Relaxed structures from a DFT study of Cl at the (10-11)[1-210] symmetric tilt grain boundary in hcp Ru

They can include metastable forms and reference structures, such as a clean host or a free molecule. Learned potentials proposed many of the starting structures, and made any amorphous part.

A bicrystal and its third vector (ClRu139), relaxed in r2SCAN:
140
Lattice="6.7603 -4.8633 0 6.7603 4.8633 0 0 0 28.8727" pbc="T T T"
Ru 6.081 -2.668 0
Ru 8.788 -2.668 0
Ru 2.026 -0.424 0
Ru 4.73 -0.427 0
Ru 7.434 -0.428 0
Ru 10.139 -0.427 0
Ru 12.843 -0.424 0
Ru 4.733 2.198 0
Ru 7.434 2.197 0
Ru 10.136 2.198 0
Ru 7.434 -4.097 1.887
Ru 3.378 0.766 1.888
Ru 6.082 0.766 1.886
Ru 8.786 0.766 1.886
Ru 11.491 0.766 1.888
Ru 4.73 -1.518 2.277
Ru 7.434 -1.518 2.279
Ru 10.138 -1.518 2.277
Ru 6.081 3.341 2.274
Ru 8.787 3.341 2.274
Ru 6.081 -3.008 3.976
Ru 8.788 -3.009 3.976
Ru 4.73 1.854 3.977
Ru 7.434 1.856 3.979
Ru 10.138 1.854 3.977
Ru 0.674 -0.388 4.298
Ru 3.377 -0.392 4.295
Ru 6.082 -0.393 4.295
Ru 8.786 -0.393 4.295
Ru 11.491 -0.392 4.295
Ru 4.729 -1.876 6.019
Ru 7.434 -1.877 6.017
Ru 10.138 -1.876 6.019
Ru 6.082 2.988 6.017
Ru 8.786 2.988 6.017
Ru 6.08 -4.122 6.361
Ru 2.027 0.741 6.361
Ru 4.731 0.743 6.366
Ru 7.434 0.746 6.366
Ru 10.137 0.743 6.366
Ru 3.378 -0.751 8.073
Ru 6.082 -0.752 8.067
Ru 8.786 -0.753 8.067
Ru 11.49 -0.751 8.073
Ru 7.434 4.116 8.065
Ru 4.731 -2.994 8.412
Ru 7.434 -2.988 8.413
Ru 3.376 1.869 8.412
Ru 6.085 1.867 8.408
Ru 8.783 1.867 8.408
Ru 2.023 0.386 10.137
Ru 4.73 0.388 10.126
Ru 7.434 0.383 10.133
Ru 10.138 0.388 10.126
Ru 12.845 0.386 10.137
Ru 3.363 -1.853 10.476
Ru 6.08 -1.863 10.45
Ru 8.787 -1.863 10.45
Ru 4.744 3.01 10.477
Ru 7.434 3 10.46
Ru 7.434 -3.367 12.133
Ru 4.735 -3.37 12.159
Ru 3.372 1.493 12.159
Ru 6.086 1.508 12.16
Ru 8.782 1.508 12.16
Ru 2.06 -0.805 12.516
Ru 4.738 -0.774 12.526
Ru 7.434 -0.758 12.55
Ru 10.13 -0.774 12.526
Ru 6.047 4.058 12.515
Cl 7.433 -3.966 14.438
Ru 3.353 -2.189 14.437
Ru 5.997 -2.156 14.436
Ru 8.87 -2.156 14.436
Ru 3.427 0.403 14.436
Ru 6.059 0.414 14.436
Ru 8.809 0.414 14.436
Ru 11.44 0.403 14.436
Ru 7.434 2.633 14.435
Ru 4.755 2.674 14.437
Ru 4.738 -0.775 16.346
Ru 7.434 -0.757 16.323
Ru 10.13 -0.775 16.347
Ru 2.06 -0.804 16.357
Ru 6.048 4.059 16.356
Ru 4.735 -3.369 16.714
Ru 7.434 -3.366 16.741
Ru 3.372 1.494 16.713
Ru 6.086 1.509 16.712
Ru 8.781 1.509 16.712
Ru 3.363 -1.852 18.396
Ru 6.08 -1.862 18.423
Ru 8.788 -1.862 18.423
Ru 4.744 3.011 18.396
Ru 7.434 3.002 18.413
Ru 2.023 0.387 18.736
Ru 4.73 0.388 18.746
Ru 7.434 0.383 18.74
Ru 10.138 0.388 18.746
Ru 12.845 0.386 18.736
Ru 4.731 -2.994 20.46
Ru 7.434 -2.989 20.46
Ru 3.376 1.869 20.46
Ru 6.084 1.866 20.465
Ru 8.783 1.866 20.465
Ru 3.378 -0.751 20.8
Ru 6.082 -0.752 20.806
Ru 8.786 -0.752 20.806
Ru 11.49 -0.751 20.799
Ru 7.434 4.116 20.809
Ru 6.081 -4.121 22.512
Ru 2.028 0.742 22.512
Ru 4.731 0.744 22.507
Ru 7.434 0.746 22.507
Ru 10.137 0.743 22.507
Ru 4.73 -1.875 22.854
Ru 7.434 -1.876 22.857
Ru 10.139 -1.875 22.854
Ru 6.082 2.989 22.857
Ru 8.786 2.989 22.857
Ru 0.674 -0.387 24.575
Ru 3.377 -0.391 24.579
Ru 6.082 -0.393 24.578
Ru 8.787 -0.393 24.578
Ru 11.491 -0.391 24.579
Ru 6.081 -3.009 24.897
Ru 8.788 -3.009 24.897
Ru 4.731 1.854 24.896
Ru 7.434 1.856 24.894
Ru 10.138 1.854 24.896
Ru 4.73 -1.519 26.596
Ru 7.434 -1.519 26.594
Ru 10.138 -1.519 26.596
Ru 6.081 3.34 26.599
Ru 8.788 3.34 26.599
Ru 7.434 -4.097 26.986
Ru 3.378 0.766 26.986
Ru 6.082 0.766 26.988
Ru 8.786 0.766 26.988
Ru 11.491 0.766 26.986

A bicrystal and its third vector (ClRu83), relaxed in r2SCAN:
84
Lattice="4.0562 -4.8633 0 4.0562 4.8633 0 -0.0001 -0.0001 28.883" pbc="T T T"
Ru 3.382 -2.664 0.001
Ru 2.029 -0.424 0.001
Ru 4.732 -0.421 0.001
Ru 7.436 -0.424 0.001
Ru 2.026 2.199 0.001
Ru 4.732 2.199 0.001
Ru 0.676 0.767 1.888
Ru 3.382 0.77 1.889
Ru 6.083 0.77 1.889
Ru 2.029 -1.516 2.279
Ru 4.732 -1.521 2.274
Ru 3.38 3.347 2.279
Ru 3.381 -3.005 3.978
Ru 2.028 1.858 3.978
Ru 4.732 1.857 3.979
Ru 0.676 -0.391 4.294
Ru 3.38 -0.39 4.298
Ru 6.085 -0.39 4.298
Ru 2.027 -1.873 6.018
Ru 4.732 -1.874 6.021
Ru 3.381 2.99 6.018
Ru 2.031 0.745 6.366
Ru 4.732 0.745 6.363
Ru 7.434 0.745 6.366
Ru 0.676 -0.749 8.074
Ru 3.383 -0.75 8.07
Ru 6.081 -0.75 8.07
Ru 4.732 -2.991 8.41
Ru 3.379 1.871 8.41
Ru 6.085 1.871 8.41
Ru 2.026 0.389 10.134
Ru 4.732 0.39 10.126
Ru 7.439 0.39 10.134
Ru 3.367 -1.853 10.47
Ru 6.098 -1.853 10.47
Ru 4.732 3.002 10.466
Ru 4.732 -3.385 12.136
Ru 3.381 1.504 12.166
Ru 6.084 1.504 12.166
Ru 2.068 -0.79 12.511
Ru 4.732 -0.781 12.526
Ru 7.396 -0.79 12.51
Cl 4.731 -3.947 14.443
Ru 3.274 -2.143 14.443
Ru 6.189 -2.144 14.442
Ru 3.442 0.405 14.443
Ru 6.022 0.404 14.443
Ru 4.732 2.666 14.442
Ru 2.068 -0.791 16.375
Ru 4.732 -0.781 16.359
Ru 7.396 -0.791 16.375
Ru 3.38 1.503 16.72
Ru 6.084 1.503 16.72
Ru 4.732 -3.386 16.75
Ru 3.366 -1.853 18.416
Ru 6.097 -1.853 18.416
Ru 4.732 3.002 18.42
Ru 2.025 0.389 18.752
Ru 4.732 0.39 18.76
Ru 7.439 0.389 18.752
Ru 4.732 -2.991 20.476
Ru 3.379 1.87 20.476
Ru 6.085 1.871 20.476
Ru 3.383 -0.75 20.816
Ru 6.081 -0.75 20.816
Ru 0.676 -0.749 20.812
Ru 2.03 0.745 22.52
Ru 4.732 0.744 22.523
Ru 7.433 0.745 22.52
Ru 2.027 -1.874 22.868
Ru 4.732 -1.874 22.865
Ru 3.381 2.99 22.868
Ru 0.676 -0.392 24.592
Ru 3.379 -0.39 24.588
Ru 6.085 -0.39 24.588
Ru 3.38 -3.006 24.908
Ru 2.028 1.858 24.908
Ru 4.732 1.856 24.907
Ru 2.029 -1.516 26.607
Ru 4.732 -1.521 26.612
Ru 3.379 3.347 26.607
Ru 0.676 0.767 26.998
Ru 3.382 0.77 26.997
Ru 6.082 0.77 26.997

A bicrystal and its third vector (ClRu27), relaxed in r2SCAN:
28
Lattice="2.7041 0 0 -1.352 4.8633 0 0 -0.0001 28.8333" pbc="T T T"
Ru 1.977 2.207 0.001
Ru 0.625 4.45 0.001
Ru 0.625 0.779 1.889
Ru 0.625 3.354 2.276
Ru 1.977 1.868 3.979
Ru -0.727 4.485 4.293
Ru 0.625 3.005 6.018
Ru 1.977 0.759 6.366
Ru -0.727 4.128 8.072
Ru 0.625 1.879 8.399
Ru 1.977 0.413 10.123
Ru -0.727 3.032 10.495
Ru 0.625 1.558 12.153
Ru 0.625 4.104 12.481
Cl 1.973 0.431 14.418
Ru -0.727 2.648 14.418
Ru 0.625 4.103 16.354
Ru 0.625 1.558 16.683
Ru -0.727 3.032 18.341
Ru 1.977 0.413 18.713
Ru 0.625 1.879 20.437
Ru -0.727 4.128 20.763
Ru 1.977 0.759 22.469
Ru 0.625 3.005 22.818
Ru -0.727 4.485 24.543
Ru 1.977 1.868 24.857
Ru 0.625 3.354 26.56
Ru 0.625 0.779 26.946
